Relaxed surfaces of LiCa4Ga (F-43m)

Miller indices refer to the conventional cell with roughly a = 14.8 Å. A slab's termination, or an adsorbate's site, needn't be the most stable one. Unless it was free, the lattice is the bulk crystal's, which may come from another functional.

A (111) slab (32 Ca, 8 Ga and 8 Li atoms, net moment 0.7 μB), relaxed in r2SCAN with the first 20 atoms held:
48
Lattice="10.4896 0 0 -5.2448 9.0843 0 0 0 30.3571" pbc="T T F"
Ca 0 3.733 12.102
Ca -2.012 7.218 12.102
Ca 2.012 7.218 12.102
Ga 0 6.056 14.032
Li 1.589 0.918 14.093
Li 8.9 0.918 14.093
Li 5.245 7.249 14.093
Ca 5.245 0.65 14.282
Ca 3.185 4.217 14.282
Ca 7.305 4.217 14.282
Ca 0 3.77 16.075
Ca -1.98 7.199 16.075
Ca 1.98 7.199 16.075
Li 0 0 16.688
Ca 3.233 1.867 17.382
Ca 7.256 1.867 17.382
Ca 5.245 5.351 17.382
Ga -2.328 4.712 17.833
Ga 2.328 4.712 17.833
Ga 0 8.744 17.833
Ca 1.953 1.127 7.621
Ca 8.537 1.127 7.621
Ca 5.245 6.83 7.621
Li 5.245 3.028 8.195
Ca -2.014 4.894 8.853
Ca 2.014 4.894 8.853
Ca 0 8.381 8.853
Ga 0 2.682 9.313
Ga -2.922 7.743 9.313
Ga 2.922 7.743 9.313
Ca 0 0 10.754
Ca 3.193 1.844 10.905
Ca 7.296 1.844 10.905
Ca 5.245 5.397 10.905
Ca 0 6.056 19.325
Ca 0 2.364 19.498
Ca -3.198 7.902 19.498
Ca 3.198 7.902 19.498
Ca 5.245 0.724 20.633
Ca 3.25 4.18 20.633
Ca 7.24 4.18 20.633
Li 0 4.201 22.47
Li -1.607 6.984 22.47
Li 1.607 6.984 22.47
Ga 5.245 3.028 22.633
Ca 2.255 1.302 22.798
Ca 8.235 1.302 22.798
Ca 5.245 6.481 22.798

A (111) slab (32 Ca, 8 Ga and 8 Li atoms, net moment 0.5 μB), relaxed in r2SCAN with the first 21 atoms held:
48
Lattice="10.4896 0 0 -5.2448 9.0843 0 0 0 30.9663" pbc="T T F"
Li 0 6.056 12.096
Ca 0 2.323 12.79
Ca -3.233 7.923 12.79
Ca 3.233 7.923 12.79
Ga 2.917 1.684 13.241
Ga 7.573 1.684 13.241
Ga 5.245 5.716 13.241
Ca 5.245 3.028 14.716
Ca -2.06 4.867 14.892
Ca 2.06 4.867 14.892
Ca 0 8.435 14.892
Ca 2.012 1.161 16.075
Ca 8.478 1.161 16.075
Ca 5.245 6.761 16.075
Ga 0 0 18.005
Li 5.245 1.193 18.066
Li 3.655 3.946 18.066
Li 6.834 3.946 18.066
Ca 0 3.678 18.255
Ca -2.06 7.245 18.255
Ca 2.06 7.245 18.255
Ca 5.245 0.479 7.721
Ca 3.037 4.302 7.721
Ca 7.452 4.302 7.721
Ga 5.245 3.028 9.175
Li 0 4.184 9.627
Li -1.621 6.992 9.627
Li 1.621 6.992 9.627
Ca 2.033 1.174 9.8
Ca 8.456 1.174 9.8
Ca 5.245 6.736 9.8
Ca 5.245 0.758 11.475
Ca 3.279 4.163 11.475
Ca 7.21 4.163 11.475
Ca 1.955 1.129 20.052
Ca 8.535 1.129 20.052
Ca 5.245 6.827 20.052
Li 5.245 3.028 20.741
Ca -2 4.902 21.364
Ca 2 4.902 21.364
Ca 0 8.365 21.364
Ga 0 2.679 21.953
Ga -2.925 7.745 21.953
Ga 2.925 7.745 21.953
Ca 0 0 23.178
Ca 3.126 1.805 23.273
Ca 7.364 1.805 23.273
Ca 5.245 5.475 23.273

A (100) slab (32 Ca, 8 Ga and 8 Li atoms), relaxed in r2SCAN with the first 19 atoms held:
48
Lattice="10.4896 0 0 0 10.4896 0 0 0 28.9158" pbc="T T F"
Li 1.589 0 11.741
Li 8.9 0 11.741
Ca 5.245 0 12.069
Ca 3.233 3.233 12.865
Ca 7.256 3.233 12.865
Ca 3.233 7.256 12.865
Ca 7.256 7.256 12.865
Ca 0 5.245 13.66
Li 0 1.589 13.989
Li 0 8.9 13.989
Ga 5.245 2.328 14.927
Ga 5.245 8.162 14.927
Ca 3.265 0 15.174
Ca 7.224 0 15.174
Ca 5.245 5.245 15.71
Ca 2.06 3.185 16.573
Ca 8.43 3.185 16.573
Ca 2.06 7.305 16.573
Ca 8.43 7.305 16.573
Ca 1.82 5.245 7.616
Ca 8.669 5.245 7.616
Ga 0 2.857 7.808
Ga 0 7.632 7.808
Ca 0 0 8.315
Ca 3.064 2.143 9.156
Ca 7.425 2.143 9.156
Ca 3.064 8.347 9.156
Ca 7.425 8.347 9.156
Ca 5.245 5.245 10.025
Ca 0 3.273 10.697
Ga 2.36 5.245 10.703
Ga 8.13 5.245 10.703
Ca 0 7.217 10.697
Ca 0 0 17.534
Ca 5.245 2.05 17.967
Ca 5.245 8.44 17.967
Ga 2.943 0 18.318
Ga 7.546 0 18.318
Li 3.636 5.245 19.087
Li 6.854 5.245 19.087
Ca 0 5.245 19.212
Ca 2.016 2.083 20.231
Ca 8.474 2.083 20.231
Ca 2.016 8.406 20.231
Ca 8.474 8.406 20.231
Ca 5.245 0 20.78
Li 5.245 3.585 21.188
Li 5.245 6.905 21.188

A (311) slab (48 Ca, 12 Ga and 12 Li atoms, net moment 2.3 μB), relaxed in r2SCAN with the first 28 atoms held:
72
Lattice="10.4896 0 0 -5.2448 17.395 0 0 0 28.3002" pbc="T T F"
Ga 5.245 10.714 11.747
Ca 0 13.893 11.845
Ca -3.233 16.052 11.983
Ca 3.233 16.052 11.983
Li 3.655 2.061 12.345
Li 6.834 2.061 12.345
Ca 0 1.921 12.642
Ca 5.245 5.519 12.665
Ca 0 7.539 13.025
Ca -2.06 10.788 13.601
Ca 2.06 10.788 13.601
Ga 2.917 7.205 13.732
Ga 7.573 7.205 13.732
Ca 5.245 13.019 13.698
Li 0 17.06 13.7
Ga 5.245 15.991 14.234
Ca 5.245 9.101 14.354
Ca 2.012 4.506 14.74
Ca 8.478 4.506 14.74
Li 5.245 2.54 15.056
Ca 1.98 0.597 15.45
Ca 8.51 0.597 15.45
Ca -2.06 14.514 15.358
Ca 2.06 14.514 15.358
Ga 0 2.808 16.22
Ca 5.245 5.986 16.317
Ca -2.012 8.145 16.456
Ca 2.012 8.145 16.456
Ca 3.077 6.668 7.667
Ca 7.413 6.668 7.667
Li -1.625 10.025 8.037
Li 1.625 10.025 8.037
Ca 0 13.729 8.132
Ca 5.245 9.812 8.382
Ca 5.245 15.176 8.487
Ca 1.972 1.04 9.094
Ca 8.518 1.04 9.094
Ca 5.245 3.512 9.242
Ga -2.334 15.282 9.3
Ga 2.334 15.282 9.3
Li 0 7.64 9.37
Ga 5.245 6.46 9.617
Ca 0 17.048 9.991
Ca -3.156 12.477 10.283
Ca 3.156 12.477 10.283
Li 0 10.525 10.566
Ca 2.038 4.95 10.9
Ca 8.451 4.95 10.9
Ca 3.235 8.474 10.988
Ca 7.255 8.474 10.988
Li 3.667 11.551 16.849
Li 6.822 11.551 16.849
Ca 0 11.442 17.057
Ca 5.245 15.116 17.14
Ca 0 16.991 17.567
Ca 0 5.166 18.01
Ca 3.199 2.817 18.055
Ca 7.291 2.817 18.055
Li 5.245 9.071 18.248
Ga -2.963 16.895 18.403
Ga 2.963 16.895 18.403
Ca 0 1.409 18.763
Ga 0 8.071 18.878
Ca -2.109 14.108 19.243
Ca 2.109 14.108 19.243
Li 5.245 12.23 19.447
Ca 3.065 6.493 19.613
Ca 7.425 6.493 19.613
Ca -2.078 10.126 19.882
Ca 2.078 10.126 19.882
Ga 0 12.21 19.958
Ca 5.245 15.837 20.478

A (110) slab (32 Ca, 8 Ga and 8 Li atoms, net moment 1.3 μB), relaxed in r2SCAN with the first 18 atoms held:
48
Lattice="10.4896 0 0 0 14.8345 0 0 0 23.9202" pbc="T T F"
Ga 2.328 2.063 11.165
Ga 8.162 2.063 11.165
Ca 5.245 2.845 11.165
Ca 1.98 5.108 11.165
Ca 8.51 5.108 11.165
Ca 0 8.213 11.165
Li 3.655 8.541 11.165
Li 6.834 8.541 11.165
Ca 5.245 11.99 11.165
Ca 0 14.039 11.165
Li 5.245 6.293 12.755
Ca 0 2.309 13.145
Ca 3.233 0 13.177
Ca 7.256 0 13.177
Ca 2.06 11.126 13.225
Ca 8.43 11.126 13.225
Ga 0 5.355 13.493
Ga 5.245 12.772 14.082
Li 0 13.915 7.64
Ca 3.059 3.72 8.149
Ca 7.431 3.72 8.149
Ca 1.958 7.4 8.066
Ca 8.532 7.4 8.066
Ca 5.245 9.491 8.099
Ga 5.245 12.485 8.338
Ga 0 5.225 8.684
Ca 2.096 11.205 9.13
Ca 8.394 11.205 9.13
Ca 3.311 14.794 9.159
Ca 7.178 14.794 9.159
Ca 0 2.258 9.287
Li 5.245 6.21 9.6
Ca 5.245 9.74 14.091
Ca 3.201 3.675 14.255
Ca 7.289 3.675 14.255
Ca 2.072 7.349 14.311
Ca 8.417 7.349 14.311
Li 0 13.652 14.827
Ga 2.921 9.576 15.974
Ga 7.568 9.576 15.974
Ca 5.245 0.852 16.138
Li 1.6 1.128 16.209
Li 8.889 1.128 16.209
Ca 0 4.536 16.294
Ca 3.255 12.474 16.402
Ca 7.235 12.474 16.402
Ca 0 9.971 16.475
Ca 5.245 7.785 16.855
